Relaxed crystal structures

Li2EuGe (Fm-3m), relaxed in r2SCAN:
{"group": "Fm-3m", "cell": {"a": 6.709}, "sites": [["Li", "8c", 0.25, 0.25, 0.25], ["Eu", "4a", 0, 0, 0], ["Ge", "4b", 0.5, 0.5, 0.5]]}

Li2YGe (Fm-3m), relaxed in r2SCAN:
{"group": "Fm-3m", "cell": {"a": 6.463}, "sites": [["Li", "8c", 0.25, 0.25, 0.25], ["Y", "4a", 0, 0, 0], ["Ge", "4b", 0.5, 0.5, 0.5]]}

LiY2Ge (Fm-3m), relaxed in r2SCAN:
{"group": "Fm-3m", "cell": {"a": 7.1}, "sites": [["Y", "8c", 0.25, 0.25, 0.25], ["Li", "4a", 0, 0, 0], ["Ge", "4b", 0.5, 0.5, 0.5]]}

LiCa2Ge (Fm-3m), relaxed in r2SCAN:
{"group": "Fm-3m", "cell": {"a": 7.32}, "sites": [["Ca", "8c", 0.25, 0.25, 0.25], ["Li", "4a", 0, 0, 0], ["Ge", "4b", 0.5, 0.5, 0.5]]}

Li2GeAs (P-3m1), relaxed in r2SCAN:
{"group": "P-3m1", "cell": {"a": 4.318, "c": 9.18}, "sites": [["Ge", "2d", "1/3", "2/3", 0.0468], ["As", "2d", "1/3", "2/3", 0.3109], ["Li", "2c", 0, 0, 0.2549], ["Li", "2d", "1/3", "2/3", 0.603]]}

Li2GeAs (R-3m), relaxed in r2SCAN:
{"group": "R-3m", "cell": {"a": 4.33, "c": 27.519}, "sites": [["Ge", "6c", 0, 0, 0.3172], ["As", "6c", 0, 0, 0.2293], ["Li", "6c", 0, 0, 0.4199], ["Li", "6c", 0, 0, 0.1318]]}

LiSc2Ge (Fm-3m), relaxed in BEEF-vdW:
{"group": "Fm-3m", "cell": {"a": 6.652}, "sites": [["Sc", "8c", 0.25, 0.25, 0.25], ["Li", "4a", 0, 0, 0], ["Ge", "4b", 0.5, 0.5, 0.5]]}

Li2LaGe (Fm-3m), relaxed in r2SCAN:
{"group": "Fm-3m", "cell": {"a": 6.73}, "sites": [["Li", "8c", 0.25, 0.25, 0.25], ["La", "4a", 0, 0, 0], ["Ge", "4b", 0.5, 0.5, 0.5]]}
